Relaxed structures: I4/mcm V5Si3(110) on Pm-3m NdCd(110)

4 cells of V5Si3(110) on 6 of NdCd(110), with [001] along [1-12]; the film is strained by +0.2% and −0.2% in the plane and +0.2% along its normal. The learned potential PET-MAD placed the film on the substrate, for up to three pairs of terminations. DFT then relaxed up to 6 Å on each side of the interface, with the rest of the substrate held and the rest of the film rigid, and the same atoms of each slab alone.

The interface (30 Cd, 30 Nd, 48 Si and 80 V atoms), relaxed in r2SCAN+rVV10:
188
Lattice="7.6454 5.4061 0 -7.6454 10.8122 0 0 0 40.32" pbc="T T F"
Nd -0.003 5.405 7.361
Nd 3.82 5.405 7.361
Nd 7.643 5.405 7.361
Nd -3.825 10.811 7.361
Nd -0.002 10.811 7.361
Nd 3.82 10.811 7.361
Cd -1.91 2.705 7.662
Cd 1.913 2.705 7.662
Cd -5.733 8.111 7.662
Cd -1.91 8.111 7.662
Cd 1.913 8.111 7.662
Cd -1.91 13.517 7.662
Cd -1.906 5.41 10.05
Cd 1.917 5.41 10.05
Cd 5.739 5.41 10.05
Cd -5.729 10.816 10.05
Cd -1.906 10.816 10.05
Cd 1.917 10.816 10.05
Nd -0.007 2.701 10.366
Nd 3.816 2.701 10.366
Nd -3.829 8.107 10.366
Nd -0.007 8.107 10.366
Nd 3.816 8.107 10.366
Nd -0.007 13.513 10.366
Nd 0 0 13.076
Cd -1.911 2.703 13.076
Cd 1.911 2.703 13.076
Nd -3.823 5.406 13.076
Nd 0 5.406 13.076
Nd 3.823 5.406 13.076
Cd -5.734 8.109 13.076
Cd -1.911 8.109 13.076
Cd 1.911 8.109 13.076
Nd -3.823 10.812 13.076
Nd 0 10.812 13.076
Cd -1.911 13.515 13.076
Nd -3.736 7.906 15.604
Cd 5.741 5.37 15.656
Cd -2.063 10.635 15.728
Cd -5.68 10.651 15.652
Cd 1.779 5.245 15.754
Cd -1.679 5.26 15.819
Nd 3.781 8.147 15.793
Nd -0.036 13.528 15.78
Nd 0.09 2.504 15.878
Nd 0.071 8.044 15.94
Cd 1.97 10.816 15.887
Nd -3.741 13.43 15.904
Nd 3.815 5.76 18.211
Cd 2.083 13.14 18.231
Cd -2.254 8.671 18.271
Nd -0.202 11.011 18.272
Cd -1.63 2.843 18.432
Cd 1.835 2.966 18.476
Nd -3.264 5.628 18.687
Nd -4.644 10.732 18.69
Nd 0.175 6.096 18.833
Nd -0.404 15.665 18.846
Cd 2.127 8.703 19.027
Cd -2.567 13.204 19.107
Si 5.67 6.863 20.739
Si -3.876 8.276 20.689
V 0.679 1.844 20.78
V -0.751 3.927 20.839
Si 1.899 4.334 20.765
V -1.174 8.609 20.776
V -2.597 10.639 20.844
V 1.076 13.359 20.768
V 4.522 4.554 20.858
V 3.045 6.638 20.865
V 2.476 11.328 20.856
Si -0.053 10.993 20.996
V 3.185 2.318 21.643
V 4.359 8.905 21.567
V -2.541 6.347 21.673
V 1.258 9.056 21.74
V -5.212 10.203 21.691
V -1.357 12.942 21.715
V 7.042 5.051 21.797
V 0.513 6.139 21.79
Si 1.233 1.122 23.026
V -1.016 2.216 23.009
V 0.925 3.571 23.022
V 4.74 6.268 23.039
V -4.799 7.602 23.01
Si -0.73 7.865 23.041
V -2.943 8.968 23.008
Si 3.13 10.506 23.033
Si -3.225 11.471 23.027
Si 0.631 14.109 23.036
Si 5.009 3.767 23.057
Si -1.323 4.673 23.051
V 2.814 4.918 23.054
Si 2.543 7.418 23.059
V -1.024 10.319 23.116
V 0.925 11.66 23.116
V 7.031 5.06 24.338
V 0.526 6.123 24.349
V -2.535 6.406 24.341
V -5.213 10.182 24.33
V 3.185 2.343 24.353
V 4.366 8.837 24.359
V 1.268 9.102 24.363
V -1.364 12.889 24.36
Si 1.862 4.237 25.234
Si 5.696 6.946 25.225
Si -3.873 8.294 25.218
V -2.741 10.739 25.345
Si -0.052 10.994 25.272
V 2.643 11.255 25.346
V 0.728 1.795 25.351
V -0.822 3.98 25.357
V 4.548 4.5 25.356
V 3.007 6.687 25.358
V -1.197 8.546 25.362
V 1.098 13.445 25.362
Si -2.914 4.916 26.333
Si -1.003 6.267 26.333
Si 0.908 7.619 26.333
Si 2.82 8.97 26.333
Si -6.737 10.321 26.333
Si -4.826 11.674 26.333
Si -2.914 13.024 26.333
Si -1.003 14.377 26.333
V 2.631 3.153 27.327
V 1.097 5.326 27.327
V 6.454 5.856 27.327
V -3.103 7.208 27.327
V 4.92 8.029 27.327
V -4.637 9.381 27.327
V 0.72 9.911 27.327
V -0.814 12.084 27.327
Si -0.046 2.889 27.443
Si 3.776 5.591 27.443
Si -1.958 9.646 27.443
Si 1.865 12.349 27.443
V 1.291 0.995 28.3
V 5.114 3.698 28.3
V -1.387 4.781 28.302
V 2.436 7.484 28.302
V -0.62 7.753 28.3
V 3.202 10.456 28.3
V -3.298 11.539 28.302
V 0.525 14.242 28.302
Si 3.132 2.444 29.623
Si 6.955 5.147 29.623
Si 0.594 6.036 29.621
Si -2.602 6.498 29.623
Si 4.417 8.739 29.621
Si 1.221 9.201 29.623
Si -5.14 10.09 29.621
Si -1.317 12.793 29.621
V -0.998 2.216 29.656
V 0.903 3.561 29.657
V 2.824 4.919 29.656
V 4.726 6.264 29.657
V -4.831 7.615 29.657
V -2.91 8.974 29.656
V -1.008 10.318 29.657
V 0.913 11.677 29.656
V 1.294 0.996 30.938
V 5.116 3.699 30.938
V -1.383 4.783 30.934
V 2.439 7.486 30.934
V -0.618 7.754 30.938
V 3.205 10.457 30.938
V -3.295 11.54 30.934
V 0.528 14.243 30.934
Si -0.047 2.889 31.938
V 2.636 3.152 31.898
V 1.096 5.327 31.895
Si 3.775 5.592 31.938
V 6.459 5.856 31.898
V -3.098 7.207 31.898
V 4.918 8.03 31.895
V -4.638 9.381 31.895
Si -1.959 9.647 31.938
V 0.725 9.91 31.898
V -0.816 12.084 31.895
Si 1.864 12.35 31.938
Si -2.909 4.914 32.925
Si -1.003 6.267 32.926
Si 0.913 7.617 32.925
Si 2.82 8.97 32.926
Si -6.737 10.321 32.926
Si -4.821 11.671 32.925
Si -2.914 13.024 32.926
Si -0.998 14.374 32.925

The strained slab of I4/mcm V5Si3(110) alone (48 Si and 80 V atoms), relaxed in r2SCAN+rVV10:
128
Lattice="7.6454 5.4061 0 -7.6454 10.8122 0 0 0 25.6" pbc="T T F"
Si 1.884 4.249 6.706
Si 5.708 6.953 6.706
Si -3.849 8.305 6.706
Si -0.027 11.007 6.706
V 0.667 1.918 6.822
V -0.722 3.882 6.821
V 4.489 4.622 6.822
V 3.102 6.583 6.821
V -1.244 8.676 6.822
V -2.634 10.64 6.821
V 2.577 11.381 6.822
V 1.19 13.341 6.821
V 3.19 2.403 7.813
V 7.013 5.107 7.814
V 0.581 6.095 7.814
V -2.543 6.458 7.813
V 4.404 8.798 7.815
V 1.278 9.161 7.813
V -5.153 10.15 7.814
V -1.331 12.852 7.815
Si 1.231 1.119 9.017
V -0.99 2.216 9.027
V 0.938 3.579 9.028
Si 5.054 3.822 9.017
Si -1.283 4.677 9.018
V 2.833 4.92 9.027
V 4.761 6.283 9.028
Si 2.54 7.38 9.017
V -4.795 7.634 9.028
Si -0.68 7.877 9.017
V -2.901 8.974 9.027
V -0.973 10.337 9.029
Si 3.143 10.58 9.016
Si -3.194 11.434 9.018
V 0.921 11.677 9.027
Si 0.629 14.137 9.017
V 3.22 2.363 10.315
V 7.043 5.066 10.315
V 0.551 6.137 10.316
V -2.514 6.418 10.315
V 4.374 8.84 10.316
V 1.309 9.121 10.315
V -5.183 10.192 10.316
V -1.36 12.895 10.316
Si 1.886 4.25 11.222
Si 5.708 6.953 11.222
Si -3.848 8.305 11.222
Si -0.026 11.008 11.222
V 0.745 1.808 11.347
V -0.797 3.989 11.347
V 4.568 4.511 11.347
V 3.026 6.692 11.347
V -1.166 8.566 11.347
V -2.708 10.747 11.348
V 2.656 11.269 11.347
V 1.115 13.45 11.347
Si -2.893 4.926 12.315
Si -0.982 6.277 12.315
Si 0.93 7.63 12.315
Si 2.841 8.98 12.315
Si -6.716 10.332 12.315
Si -4.804 11.684 12.315
Si -2.893 13.035 12.315
Si -0.982 14.387 12.315
V 2.653 3.164 13.309
V 1.119 5.337 13.309
V 6.476 5.867 13.309
V -3.081 7.218 13.309
V 4.941 8.04 13.309
V -4.615 9.391 13.309
V 0.741 9.921 13.309
V -0.793 12.094 13.309
Si -0.025 2.899 13.425
Si 3.798 5.602 13.425
Si -1.936 9.657 13.425
Si 1.886 12.36 13.425
V 1.312 1.005 14.282
V 5.135 3.708 14.282
V -1.365 4.792 14.284
V 2.457 7.495 14.284
V -0.599 7.763 14.282
V 3.224 10.466 14.282
V -3.277 11.549 14.284
V 0.546 14.252 14.284
V -0.977 2.227 15.638
Si 3.153 2.454 15.605
V 0.924 3.571 15.639
V 2.846 4.93 15.638
Si 6.976 5.157 15.605
Si 0.616 6.046 15.603
V 4.747 6.274 15.639
Si -2.581 6.509 15.605
V -4.81 7.626 15.639
Si 4.438 8.749 15.603
V -2.888 8.985 15.638
Si 1.242 9.212 15.605
Si -5.118 10.101 15.603
V -0.987 10.329 15.639
V 0.934 11.688 15.638
Si -1.296 12.804 15.603
V 1.315 1.007 16.92
V 5.138 3.71 16.92
V -1.362 4.793 16.916
V 2.461 7.496 16.916
V -0.597 7.764 16.92
V 3.226 10.467 16.92
V -3.273 11.551 16.916
V 0.549 14.254 16.916
Si -0.026 2.9 17.92
V 2.657 3.163 17.88
V 1.117 5.337 17.877
Si 3.797 5.603 17.92
V 6.48 5.866 17.88
V -3.077 7.218 17.88
V 4.94 8.04 17.877
V -4.617 9.392 17.877
Si -1.937 9.657 17.92
V 0.746 9.921 17.88
V -0.794 12.095 17.877
Si 1.885 12.36 17.92
Si -2.888 4.924 18.907
Si -0.981 6.277 18.908
Si 0.935 7.627 18.907
Si 2.841 8.98 18.908
Si -6.715 10.332 18.908
Si -4.8 11.682 18.907
Si -2.893 13.035 18.908
Si -0.977 14.385 18.907

The interface (30 Cd, 30 Nd, 48 Si and 80 V atoms), relaxed in r2SCAN+rVV10:
188
Lattice="7.6454 5.4061 0 -7.6454 10.8122 0 0 0 40.32" pbc="T T F"
Nd -0.003 5.405 7.107
Nd 3.82 5.405 7.107
Nd 7.643 5.405 7.107
Nd -3.825 10.811 7.107
Nd -0.002 10.811 7.107
Nd 3.82 10.811 7.107
Cd -1.91 2.705 7.408
Cd 1.913 2.705 7.408
Cd -5.733 8.111 7.408
Cd -1.91 8.111 7.408
Cd 1.913 8.111 7.408
Cd -1.91 13.517 7.408
Cd -1.906 5.41 9.797
Cd 1.917 5.41 9.797
Cd 5.739 5.41 9.797
Cd -5.729 10.816 9.797
Cd -1.906 10.816 9.797
Cd 1.917 10.816 9.797
Nd -0.007 2.701 10.112
Nd 3.816 2.701 10.112
Nd -3.829 8.107 10.112
Nd -0.007 8.107 10.112
Nd 3.816 8.107 10.112
Nd -0.007 13.513 10.112
Nd 0 0 12.823
Cd -1.911 2.703 12.823
Cd 1.911 2.703 12.823
Nd -3.823 5.406 12.823
Nd 0 5.406 12.823
Nd 3.823 5.406 12.823
Cd -5.734 8.109 12.823
Cd -1.911 8.109 12.823
Cd 1.911 8.109 12.823
Nd -3.823 10.812 12.823
Nd 0 10.812 12.823
Cd -1.911 13.515 12.823
Cd 1.885 10.737 15.348
Nd 0.125 2.598 15.376
Nd 0.048 13.505 15.439
Cd -1.942 5.152 15.542
Nd 3.637 7.931 15.506
Nd 3.771 2.896 15.561
Nd -3.759 7.983 15.621
Nd -0.222 8.106 15.559
Cd -5.538 10.748 15.581
Cd -2.051 10.904 15.579
Cd 5.85 5.429 15.816
Cd 1.524 5.41 16.003
Cd 5.9 7.796 17.738
Cd -1.626 13.995 18.074
Cd 1.481 3.087 18.228
Cd 1.33 7.646 18.221
Cd -5.594 8.053 18.155
Nd 0.156 10.876 18.238
Nd 3.296 10.198 18.294
Cd -2.1 8.528 18.512
Nd -7.205 10.908 18.453
Nd -3.58 11.62 18.541
Nd 3.668 5.484 18.596
Nd -1.155 5.329 18.747
Si 4.775 8.24 20.009
Si -5.005 9.64 20.114
Si 1.146 5.665 20.191
Si -1.252 12.348 20.195
V -4.767 7.234 20.933
V 0.486 7.964 20.947
Si 1.715 10.283 20.942
V 1.005 3.277 21.034
Si 3.694 3.501 21.02
Si -2.122 7.479 21.035
V -1.042 9.966 21.025
V -1.309 14.681 21.006
Si -0.16 0.887 21.147
V -3.259 5.099 21.117
V 4.966 5.973 21.122
V -5.232 11.948 21.086
V 3.068 8.297 21.795
V -3.382 9.511 21.934
V -1.392 2.847 22.012
V -0.708 5.627 21.954
V -6.579 9.689 22.013
V 0.458 12.225 21.958
V 2.506 5.468 22.108
V -2.768 12.38 22.061
Si 1.072 7.148 23.242
Si -5.213 8.023 23.241
V 0.797 9.617 23.237
V 2.686 10.953 23.248
V 0.808 1.517 23.343
V 2.736 2.851 23.299
Si 0.554 3.993 23.316
V 4.612 4.23 23.306
Si -2.751 4.395 23.337
V 6.543 5.554 23.337
Si 4.38 6.763 23.313
V -3.026 6.887 23.303
V -1.142 8.252 23.263
Si -1.416 10.736 23.296
Si -4.669 11.153 23.31
Si -0.858 13.882 23.281
V -1.467 2.721 24.632
V 2.324 5.438 24.615
V -0.737 5.695 24.603
V 3.051 8.374 24.608
V -3.412 9.461 24.609
V -6.473 9.729 24.599
V 0.417 12.185 24.591
V -2.649 12.45 24.617
Si -0.151 0.819 25.512
Si 3.666 3.535 25.495
Si -2.066 7.584 25.484
Si 1.741 10.282 25.463
V 0.987 3.264 25.623
V -3.229 5.14 25.609
V 4.813 5.969 25.613
V -4.753 7.314 25.582
V 0.605 7.842 25.583
V -0.928 10.017 25.596
V -5.126 11.9 25.615
V -1.305 14.601 25.61
Si -1.118 4.202 26.585
Si 0.794 5.553 26.586
Si 2.705 6.905 26.585
Si 4.616 8.255 26.586
Si -4.941 9.607 26.586
Si -3.03 10.959 26.585
Si -1.118 12.31 26.586
Si 0.793 13.662 26.585
V -0.929 1.909 27.579
V 2.894 4.612 27.579
V -1.306 6.494 27.58
V -2.84 8.666 27.579
V 2.516 9.197 27.58
V -7.04 10.548 27.58
V 0.982 11.37 27.579
V -3.218 13.251 27.58
Si 1.748 2.174 27.702
Si 5.57 4.877 27.702
Si -3.986 6.228 27.702
Si -0.164 8.931 27.702
V 0.416 4.081 28.563
V -2.654 4.321 28.561
V 4.239 6.784 28.563
V 1.169 7.024 28.561
V -5.318 8.136 28.563
V -1.495 10.839 28.563
V -4.566 11.079 28.561
V -0.743 13.782 28.561
V 0.81 1.489 29.921
Si -1.387 2.634 29.874
V 2.688 2.86 29.918
V 4.633 4.192 29.921
Si 2.436 5.337 29.874
V 6.51 5.563 29.918
Si -0.853 5.768 29.875
V -3.047 6.915 29.918
V -1.101 8.247 29.921
Si 2.97 8.471 29.875
Si -3.298 9.391 29.874
V 0.776 9.617 29.918
Si -6.587 9.822 29.875
V 2.722 10.95 29.921
Si 0.525 12.094 29.874
Si -2.764 12.525 29.875
V 0.467 4.11 31.154
V -2.7 4.295 31.155
V 4.289 6.813 31.154
V 1.122 6.998 31.155
V -5.267 8.165 31.154
V -1.445 10.868 31.154
V -4.612 11.052 31.155
V -0.789 13.755 31.155
V -0.928 1.925 32.144
V 2.894 4.628 32.144
V -1.296 6.487 32.144
V -2.84 8.682 32.144
V 2.526 9.19 32.144
V -7.03 10.542 32.144
V 0.983 11.385 32.144
V -3.207 13.245 32.144
Si 1.753 2.178 32.186
Si 5.576 4.881 32.186
Si -3.981 6.233 32.186
Si -0.159 8.936 32.186
Si -1.12 4.204 33.045
Si 2.703 6.907 33.045
Si -3.031 10.962 33.045
Si 0.791 13.665 33.045

The strained slab of I4/mcm V5Si3(110) alone (48 Si and 80 V atoms), relaxed in r2SCAN+rVV10:
128
Lattice="7.6454 5.4061 0 -7.6454 10.8122 0 0 0 25.92" pbc="T T F"
Si 0.763 5.535 6.524
Si 4.587 8.238 6.524
Si -4.97 9.589 6.524
Si -1.148 12.293 6.524
Si -0.187 0.806 7.359
V 0.955 3.241 7.406
Si 3.635 3.509 7.359
V -3.24 5.128 7.405
V 4.777 5.944 7.406
V -4.78 7.296 7.406
Si -2.099 7.564 7.359
V 0.582 7.831 7.406
V -0.957 9.999 7.406
Si 1.723 10.267 7.359
V -5.151 11.885 7.406
V -1.328 14.588 7.405
V -1.449 2.741 8.383
V 2.373 5.444 8.383
V -0.841 5.627 8.385
V 2.982 8.33 8.385
V -3.361 9.499 8.383
V -6.575 9.681 8.386
V 0.462 12.202 8.383
V -2.752 12.384 8.386
V 0.758 1.497 9.66
V 2.686 2.817 9.659
Si 0.499 3.971 9.666
V 4.581 4.2 9.66
Si -2.789 4.396 9.666
V 6.509 5.52 9.659
Si 4.321 6.675 9.666
V -3.048 6.872 9.659
Si 1.034 7.099 9.666
Si -5.236 8.026 9.666
V -1.153 8.254 9.661
V 0.775 9.575 9.659
Si -1.413 10.729 9.666
V 2.669 10.957 9.66
Si -4.7 11.154 9.666
Si -0.877 13.857 9.666
V -1.527 2.699 10.978
V 2.295 5.402 10.979
V -0.763 5.669 10.979
V 3.06 8.372 10.979
V -3.439 9.456 10.978
V -6.497 9.724 10.979
V 0.384 12.159 10.978
V -2.674 12.427 10.979
Si -0.19 0.805 11.856
Si 3.633 3.508 11.856
Si -2.101 7.562 11.856
Si 1.722 10.265 11.856
V 0.959 3.248 11.977
V -3.249 5.12 11.978
V 4.782 5.951 11.977
V -4.775 7.303 11.977
V 0.573 7.823 11.978
V -0.953 10.006 11.977
V -5.161 11.877 11.978
V -1.338 14.58 11.978
Si -1.145 4.184 12.953
Si 0.766 5.535 12.954
Si 2.677 6.887 12.953
Si 4.589 8.238 12.954
Si -4.968 9.589 12.954
Si -3.057 10.942 12.953
Si -1.145 12.293 12.954
Si 0.766 13.645 12.953
V -0.956 1.891 13.947
V 2.866 4.594 13.947
V -1.333 6.476 13.947
V -2.868 8.649 13.947
V 2.489 9.179 13.947
V -7.067 10.531 13.947
V 0.955 11.352 13.947
V -3.245 13.234 13.947
Si 1.721 2.156 14.069
Si 5.543 4.859 14.069
Si -4.013 6.211 14.069
Si -0.191 8.914 14.069
V 0.389 4.064 14.931
V -2.681 4.303 14.928
V 4.212 6.767 14.931
V 1.141 7.006 14.928
V -5.345 8.118 14.931
V -1.522 10.822 14.931
V -4.593 11.061 14.928
V -0.77 13.764 14.928
Si -1.414 2.616 16.242
Si 2.409 5.319 16.242
Si -0.88 5.75 16.242
Si 2.942 8.453 16.242
Si -3.325 9.374 16.242
Si -6.614 9.805 16.242
Si 0.498 12.077 16.242
Si -2.792 12.508 16.242
V 0.783 1.472 16.289
V 2.66 2.842 16.286
V 4.606 4.175 16.289
V 6.483 5.545 16.286
V -3.074 6.897 16.286
V -1.128 8.229 16.289
V 0.749 9.6 16.286
V 2.695 10.932 16.289
V 0.44 4.093 17.521
V -2.727 4.277 17.523
V 4.262 6.796 17.521
V 1.095 6.98 17.523
V -5.295 8.147 17.521
V -1.472 10.85 17.521
V -4.639 11.035 17.523
V -0.816 13.738 17.523
V -0.955 1.907 18.512
V 2.867 4.61 18.512
V -1.323 6.47 18.512
V -2.867 8.665 18.512
V 2.499 9.173 18.512
V -7.057 10.524 18.512
V 0.956 11.368 18.512
V -3.235 13.227 18.512
Si 1.726 2.161 18.554
Si 5.548 4.864 18.554
Si -4.008 6.215 18.554
Si -0.186 8.918 18.554
Si -1.147 4.187 19.412
Si 2.676 6.89 19.412
Si -3.058 10.944 19.412
Si 0.764 13.648 19.412

The interface (30 Cd, 30 Nd, 48 Si and 80 V atoms), relaxed in r2SCAN+rVV10:
188
Lattice="7.6454 5.4061 0 -7.6454 10.8122 0 0 0 40.32" pbc="T T F"
Nd -0.003 5.405 7.376
Nd 3.82 5.405 7.376
Nd 7.643 5.405 7.376
Nd -3.825 10.811 7.376
Nd -0.002 10.811 7.376
Nd 3.82 10.811 7.376
Cd -1.91 2.705 7.677
Cd 1.913 2.705 7.677
Cd -5.733 8.111 7.677
Cd -1.91 8.111 7.677
Cd 1.913 8.111 7.677
Cd -1.91 13.517 7.677
Cd -1.906 5.41 10.065
Cd 1.917 5.41 10.065
Cd 5.739 5.41 10.065
Cd -5.729 10.816 10.065
Cd -1.906 10.816 10.065
Cd 1.917 10.816 10.065
Nd -0.007 2.701 10.38
Nd 3.816 2.701 10.38
Nd -3.829 8.107 10.38
Nd -0.007 8.107 10.38
Nd 3.816 8.107 10.38
Nd -0.007 13.513 10.38
Nd 0 0 13.091
Cd -1.911 2.703 13.091
Cd 1.911 2.703 13.091
Nd -3.823 5.406 13.091
Nd 0 5.406 13.091
Nd 3.823 5.406 13.091
Cd -5.734 8.109 13.091
Cd -1.911 8.109 13.091
Cd 1.911 8.109 13.091
Nd -3.823 10.812 13.091
Nd 0 10.812 13.091
Cd -1.911 13.515 13.091
Nd 3.728 3.223 15.643
Nd 0.118 2.76 15.738
Nd -0.253 8.461 15.703
Nd -0.141 13.463 15.724
Nd -3.866 8.012 15.816
Nd 3.972 8.232 15.755
Cd -5.694 10.765 15.774
Cd 1.851 10.792 15.813
Cd 1.748 5.806 15.938
Cd 5.911 5.516 15.985
Cd -1.633 5.512 16.057
Cd -2.336 10.944 16.093
Cd -4.318 12.15 18.018
Cd 1.714 8.06 18.067
Cd -1.313 3.661 18.363
Cd -2.263 14.204 18.402
Cd -1.081 7.251 18.529
Cd 1.255 13.364 18.451
Nd 0.251 0.485 18.72
Nd 3.486 10.888 18.67
Nd -0.429 10.763 18.947
Nd 1.746 4.258 18.983
Nd 4.481 6.602 18.966
Nd -3.615 9.124 19.043
Si -0.791 5.418 20.493
Si 1.194 6.744 20.542
Si 2.84 8.39 20.544
Si -4.782 11.233 20.536
Si -2.614 12.114 20.538
Si -0.686 13.556 20.472
Si -2.692 3.949 20.623
Si -6.31 9.475 20.638
V -0.529 3.087 21.522
V 4.792 3.697 21.514
V 1.402 12.55 21.541
Si 5.947 6.092 21.576
Si -3.596 7.45 21.589
V -0.961 7.759 21.556
V 0.906 1.02 21.726
Si 2.141 3.372 21.716
V 3.262 5.814 21.651
V -2.443 9.889 21.652
Si 0.239 10.133 21.707
V 2.875 10.493 21.696
V 0.745 5.29 22.525
V -2.26 5.542 22.531
V 4.535 7.952 22.54
V -1.089 12.095 22.528
V -0.341 15.006 22.504
V 1.514 8.204 22.585
V -4.864 9.411 22.555
V -4.099 12.352 22.59
Si -1.07 3.813 23.848
Si -2.316 13.797 23.849
V -0.75 1.357 23.86
V 1.167 2.723 23.906
V 3.091 4.079 23.904
V 4.996 5.435 23.867
Si 2.751 6.538 23.904
V -4.544 6.787 23.865
Si -0.447 7.002 23.862
V -2.652 8.133 23.877
V -0.742 9.477 23.903
Si 3.404 9.697 23.91
Si -2.943 10.619 23.904
V 1.18 10.841 23.899
Si -6.141 11.056 23.918
Si 0.893 13.319 23.851
V 0.783 5.286 25.2
V -2.256 5.561 25.194
V 4.622 7.987 25.212
V 1.546 8.265 25.214
V -4.935 9.337 25.215
V -1.112 12.056 25.195
V -4.169 12.333 25.214
V -0.363 15.014 25.196
Si 2.131 3.399 26.072
Si 5.954 6.102 26.072
Si -3.603 7.454 26.072
Si 0.22 10.157 26.072
V 0.988 0.961 26.188
V -0.548 3.133 26.188
V 4.811 3.664 26.188
V 3.275 5.836 26.188
V -0.923 7.719 26.188
V -2.459 9.891 26.188
V 2.899 10.422 26.188
V 1.363 12.594 26.188
Si -2.647 4.075 27.183
Si -0.736 5.426 27.183
Si 1.175 6.778 27.183
Si 3.087 8.129 27.183
Si -6.47 9.48 27.183
Si -4.559 10.832 27.183
Si -2.647 12.183 27.183
Si -0.736 13.535 27.183
V 2.897 2.318 28.155
V 1.367 4.481 28.153
V 6.72 5.021 28.155
V -2.837 6.372 28.155
V 5.19 7.184 28.153
V -4.367 8.535 28.153
V 0.986 9.075 28.155
V -0.544 11.239 28.153
Si 0.22 2.048 28.289
Si 4.042 4.751 28.289
Si -1.692 8.805 28.289
Si 2.131 11.508 28.289
V -1.122 3.945 29.158
V 2.7 6.648 29.158
V -0.351 6.907 29.157
V 3.471 9.61 29.157
V -3.034 10.703 29.158
V -6.085 10.962 29.157
V 0.789 13.406 29.158
V -2.263 13.665 29.157
V -0.731 1.375 30.502
V 1.17 2.719 30.502
V 3.092 4.078 30.502
Si 0.868 5.184 30.458
V 4.992 5.422 30.502
Si -2.343 5.666 30.461
V -4.564 6.773 30.502
Si 4.691 7.887 30.458
V -2.642 8.132 30.502
Si 1.48 8.369 30.461
Si -4.866 9.238 30.458
V -0.742 9.476 30.502
V 1.181 10.835 30.502
Si -1.043 11.941 30.458
Si -4.254 12.423 30.461
Si -0.432 15.126 30.461
V -1.094 3.908 31.704
V 2.729 6.611 31.704
V -0.374 6.939 31.708
V 3.449 9.642 31.708
V -3.006 10.665 31.704
V -6.108 10.994 31.708
V 0.817 13.368 31.704
V -2.285 13.697 31.708
V 2.86 2.373 32.664
V 1.4 4.435 32.663
V 6.682 5.076 32.664
V -2.875 6.428 32.664
V 5.223 7.138 32.663
V -4.334 8.49 32.663
V 0.948 9.131 32.664
V -0.512 11.193 32.663
Si 0.223 2.047 32.804
Si 4.046 4.75 32.804
Si -1.688 8.804 32.804
Si 2.135 11.508 32.804

The strained slab of I4/mcm V5Si3(110) alone (48 Si and 80 V atoms), relaxed in r2SCAN+rVV10:
128
Lattice="7.6454 5.4061 0 -7.6454 10.8122 0 0 0 25.6" pbc="T T F"
Si -2.678 4.212 6.684
Si -0.766 5.564 6.684
Si 1.145 6.915 6.684
Si 3.057 8.267 6.685
Si -6.5 9.618 6.685
Si -4.589 10.97 6.685
Si -2.677 12.321 6.684
Si -0.766 13.673 6.684
V 0.944 1.119 7.741
V -0.565 3.251 7.741
Si 2.101 3.536 7.678
V 4.766 3.822 7.741
V 3.258 5.954 7.741
Si 5.924 6.239 7.678
Si -3.633 7.591 7.678
V -0.968 7.876 7.741
V -2.476 10.009 7.741
Si 0.19 10.294 7.678
V 2.855 10.579 7.741
V 1.347 12.712 7.741
V 0.778 5.407 8.647
V -2.311 5.721 8.647
V 4.601 8.11 8.647
V 1.512 8.424 8.647
V -4.955 9.461 8.647
V -1.133 12.164 8.647
V -4.222 12.478 8.647
V -0.399 15.181 8.647
V -0.763 1.511 9.978
V 1.143 2.859 9.978
Si -1.09 3.994 9.988
V 3.059 4.214 9.978
V 4.965 5.562 9.978
Si 2.733 6.697 9.988
V -4.591 6.913 9.978
Si -0.442 7.133 9.988
V -2.675 8.269 9.978
V -0.769 9.616 9.978
Si 3.381 9.836 9.988
Si -3.001 10.752 9.988
V 1.148 10.972 9.978
Si -6.176 11.187 9.988
Si 0.821 13.455 9.988
Si -2.354 13.89 9.988
V 0.766 5.424 11.323
V -2.298 5.703 11.323
V 4.589 8.127 11.323
V 1.525 8.406 11.323
V -4.968 9.479 11.323
V -1.145 12.182 11.323
V -4.21 12.461 11.323
V -0.387 15.164 11.323
Si 2.101 3.537 12.177
Si 5.923 6.239 12.177
Si -3.633 7.591 12.177
Si 0.189 10.294 12.177
V 0.958 1.099 12.293
V -0.579 3.271 12.293
V 4.78 3.802 12.293
V 3.244 5.974 12.293
V -0.954 7.856 12.293
V -2.49 10.028 12.293
V 2.869 10.559 12.293
V 1.333 12.731 12.293
Si -2.678 4.212 13.287
Si -0.766 5.563 13.288
Si 1.145 6.915 13.287
Si 3.056 8.266 13.288
Si -6.5 9.617 13.288
Si -4.589 10.97 13.287
Si -2.678 12.32 13.288
Si -0.766 13.673 13.287
V 2.867 2.455 14.259
V 1.337 4.618 14.258
V 6.689 5.158 14.259
V -2.868 6.51 14.259
V 5.16 7.321 14.258
V -4.397 8.673 14.258
V 0.955 9.213 14.259
V -0.575 11.376 14.258
Si 0.189 2.185 14.393
Si 4.012 4.888 14.393
Si -1.722 8.943 14.393
Si 2.1 11.646 14.393
V -1.153 4.082 15.262
V 2.67 6.785 15.262
V -0.382 7.044 15.262
V 3.441 9.747 15.262
V -3.064 10.84 15.262
V -6.116 11.099 15.262
V 0.758 13.543 15.262
V -2.293 13.802 15.262
V -0.761 1.512 16.606
V 1.139 2.856 16.606
V 3.062 4.215 16.606
Si 0.838 5.321 16.562
V 4.962 5.559 16.606
Si -2.373 5.803 16.565
V -4.595 6.911 16.606
Si 4.66 8.024 16.562
V -2.672 8.27 16.606
Si 1.449 8.506 16.565
Si -4.896 9.375 16.562
V -0.772 9.614 16.606
V 1.15 10.973 16.606
Si -1.073 12.078 16.562
Si -4.285 12.561 16.565
Si -0.462 15.264 16.565
V -1.125 4.045 17.808
V 2.698 6.748 17.808
V -0.404 7.077 17.813
V 3.419 9.78 17.813
V -3.036 10.803 17.808
V -6.138 11.131 17.813
V 0.787 13.506 17.808
V -2.315 13.834 17.813
V 2.829 2.51 18.768
V 1.369 4.573 18.768
V 6.652 5.213 18.768
V -2.905 6.565 18.768
V 5.192 7.276 18.768
V -4.365 8.627 18.768
V 0.918 9.268 18.768
V -0.542 11.33 18.768
Si 0.193 2.184 18.908
Si 4.015 4.887 18.908
Si -1.719 8.942 18.908
Si 2.104 11.645 18.908
